Relaxed surfaces of BaCaMg4Bi4 (P-3m1)

Miller indices refer to the conventional cell with roughly a = 4.8 Å, c = 16.0 Å. A slab's termination, or an adsorbate's site, needn't be the most stable one. Unless it was free, the lattice is the bulk crystal's, which may come from another functional.

A (01-12) slab (3 Ba, 12 Bi, 3 Ca and 12 Mg atoms), relaxed in r2SCAN:
30
Lattice="4.818 0 0 0 18.0514 0 0 0 25.5259" pbc="T T F"
Mg 2.409 5.3 8.446
Mg 0 13.933 8.447
Bi 2.409 15.428 8.634
Bi 0 6.801 8.727
Ba 0 0.006 8.965
Bi 2.409 2.592 9.206
Ca 2.409 9.047 9.339
Bi 0 11.256 9.37
Mg 0 4.017 10.183
Mg 2.409 12.723 10.209
Mg 2.409 15.872 11.592
Mg 0 7.115 11.676
Bi 0 17.372 12.408
Bi 2.409 8.623 12.474
Ba 2.409 1.929 12.763
Ca 0 10.955 12.763
Bi 0 4.537 13.117
Bi 2.409 13.286 13.051
Mg 0 14.794 13.85
Mg 2.409 6.037 13.934
Mg 2.409 9.186 15.316
Mg 0 17.892 15.343
Bi 0 10.653 16.155
Ca 2.409 12.863 16.187
Bi 2.409 1.266 16.32
Ba 0 3.852 16.561
Bi 0 15.108 16.798
Bi 2.409 6.481 16.892
Mg 0 7.976 17.079
Mg 2.409 16.609 17.08

A (01-11) slab (6 Ba, 24 Bi, 6 Ca and 24 Mg atoms), relaxed in r2SCAN:
60
Lattice="9.636 0 0 -2.409 16.5416 0 0 0 27.9128" pbc="T T F"
Ba -0.012 0.474 7.871
Mg 2.378 5.384 8.494
Mg 7.243 5.38 8.472
Bi 2.43 2.588 8.573
Bi 7.177 2.582 8.556
Bi -0.01 6.827 9.091
Bi 4.815 6.775 9.079
Mg -0.018 3.748 9.844
Mg 4.814 3.725 9.827
Ca 2.415 8.782 10.18
Ca 7.212 8.76 10.21
Mg 0.03 13.709 10.457
Mg 4.788 13.714 10.468
Bi -0.003 10.905 10.688
Bi 4.813 10.91 10.695
Bi 7.231 15.133 10.902
Bi 2.408 15.115 10.995
Ba 2.44 1.127 11.84
Ba 7.188 1.132 11.842
Mg 7.229 12.1 11.84
Mg 2.404 12.147 11.888
Mg 0.001 6.373 12.018
Mg 4.812 6.379 12.008
Bi -0.005 3.538 12.834
Bi 4.811 3.551 12.82
Bi 2.409 7.675 13.139
Bi 7.225 7.639 13.189
Mg 2.399 4.82 13.958
Mg 7.228 4.782 13.953
Ca 0.007 9.85 13.954
Ca 4.811 9.849 13.959
Mg 2.419 14.879 13.955
Mg 7.226 14.917 13.96
Bi 7.229 12.06 14.724
Bi 2.409 12.024 14.774
Bi 0.007 16.148 15.092
Bi 4.823 16.161 15.078
Mg 0.006 13.32 15.904
Mg 4.817 13.326 15.895
Mg 2.414 7.552 16.025
Ba 0.039 2.026 16.07
Ba 4.787 2.031 16.073
Mg 7.225 7.599 16.073
Bi 2.41 4.584 16.918
Bi 7.223 4.566 17.011
Bi 0.005 8.789 17.217
Bi 4.821 8.794 17.224
Mg 0.03 5.985 17.445
Mg 4.788 5.99 17.455
Ca 2.403 10.917 17.733
Ca 7.242 10.939 17.703
Mg 0.004 15.974 18.086
Mg 4.836 15.951 18.069
Bi 0.003 12.924 18.834
Bi 4.828 12.873 18.821
Bi 4.797 0.57 19.339
Bi 0.05 0.575 19.356
Mg 2.44 14.316 19.419
Mg 7.211 14.319 19.441
Ba 7.239 2.684 20.042

A (01-13) slab (4 Ba, 16 Bi, 4 Ca and 16 Mg atoms), relaxed in r2SCAN with the first 16 atoms held:
40
Lattice="4.818 0 0 -2.409 20.32 0 0 0 28.0346" pbc="T T F"
Mg 2.409 6.791 11.694
Bi 2.409 20.279 11.74
Mg 2.409 10.081 12.653
Bi 0 11.706 13.147
Ca 2.409 14.016 13.107
Bi 0 16.325 13.066
Mg 2.409 17.95 13.561
Mg 0 0.92 14.52
Bi 2.409 7.752 14.474
Ba 0 5.141 14.75
Bi 2.409 2.529 15.027
Mg 0 9.362 14.98
Mg 0 12.651 15.939
Bi 2.409 14.276 16.434
Ca 0 16.586 16.394
Bi 2.409 18.895 16.353
Bi 2.409 2.489 7.804
Ba 2.409 20.298 8.108
Mg 2.409 16.179 8.368
Bi 0 17.664 8.356
Mg 0 3.785 8.503
Bi 2.409 13.71 9.74
Mg 0 7.755 9.772
Bi 2.409 9.261 9.793
Ca 0 11.589 9.984
Mg 0 15.325 10.331
Bi 0 5.234 11.09
Mg 0 18.657 11.179
Ba 2.409 2.514 11.425
Mg 2.409 0.204 16.882
Mg 2.409 3.558 17.769
Bi 0 10.291 17.855
Mg 2.409 11.787 17.868
Ba 2.409 7.662 18.06
Bi 0 5.16 18.41
Mg 2.409 15.573 19.06
Ca 2.409 19.032 19.53
Bi 2.409 1.093 19.704
Mg 0 2.614 19.675
Bi 0 16.829 19.781

A (01-14) slab (8 Ba, 32 Bi, 8 Ca and 32 Mg atoms), relaxed in r2SCAN with the first 20 atoms held:
80
Lattice="9.636 0 0 0 23.1251 0 0 0 27.3525" pbc="T T F"
Bi 2.409 8.568 13.031
Bi 7.227 8.568 13.031
Mg 0 10.234 13.304
Mg 4.818 10.234 13.304
Bi 2.409 19.866 13.308
Bi 7.227 19.866 13.308
Mg 0 21.545 13.567
Mg 4.818 21.545 13.567
Ba 0 6.023 13.676
Ba 4.818 6.023 13.676
Ca 0 17.585 13.676
Ca 4.818 17.585 13.676
Mg 0 13.626 13.786
Mg 4.818 13.626 13.786
Mg 0 1.812 14.048
Mg 4.818 1.812 14.048
Bi 2.409 15.305 14.044
Bi 7.227 15.305 14.044
Bi 2.409 3.477 14.321
Bi 7.227 3.477 14.321
Ba 0 22.684 8.039
Bi 2.392 9.213 8.207
Bi 7.244 9.213 8.207
Ca 0 11.085 8.28
Mg 0 7.625 8.447
Bi 2.423 20.481 8.445
Bi 7.213 20.481 8.445
Mg 4.818 7.834 8.504
Mg 0 18.961 8.704
Mg 4.818 19.058 8.694
Bi 4.818 5.461 10.044
Bi 0 5.338 10.096
Bi 0 16.7 10.404
Bi 4.818 16.787 10.372
Mg 2.379 7.074 10.477
Mg 7.257 7.074 10.477
Mg 2.388 18.422 10.744
Mg 7.248 18.422 10.744
Mg 2.479 10.575 10.84
Mg 7.157 10.575 10.84
Ba 2.465 2.964 10.873
Ba 7.171 2.964 10.873
Ca 2.474 14.636 10.975
Ca 7.162 14.636 10.975
Bi 0 12.338 11.1
Mg 2.457 21.849 11.076
Mg 7.179 21.849 11.076
Bi 4.818 12.311 11.159
Bi 0 0.448 11.334
Bi 4.818 0.42 11.417
Bi 0 11.626 15.936
Bi 4.818 11.598 16.019
Bi 0 22.86 16.194
Mg 2.361 13.322 16.277
Mg 7.275 13.322 16.277
Bi 4.818 22.833 16.253
Ca 2.344 20.535 16.377
Ca 7.292 20.535 16.377
Mg 2.339 1.471 16.512
Mg 7.297 1.471 16.512
Ba 2.353 9.082 16.479
Ba 7.283 9.082 16.479
Mg 2.43 16.749 16.609
Mg 7.206 16.749 16.609
Mg 2.439 4.972 16.875
Mg 7.197 4.972 16.875
Bi 4.818 18.471 16.948
Bi 0 18.384 16.981
Bi 0 6.585 17.308
Bi 4.818 6.708 17.256
Mg 4.818 16.21 18.648
Mg 0 16.113 18.658
Mg 0 4.211 18.849
Mg 4.818 4.421 18.905
Bi 2.395 14.69 18.908
Bi 7.241 14.69 18.908
Ca 4.818 0.961 19.073
Bi 2.426 2.832 19.146
Bi 7.21 2.832 19.146
Ba 4.818 12.487 19.313
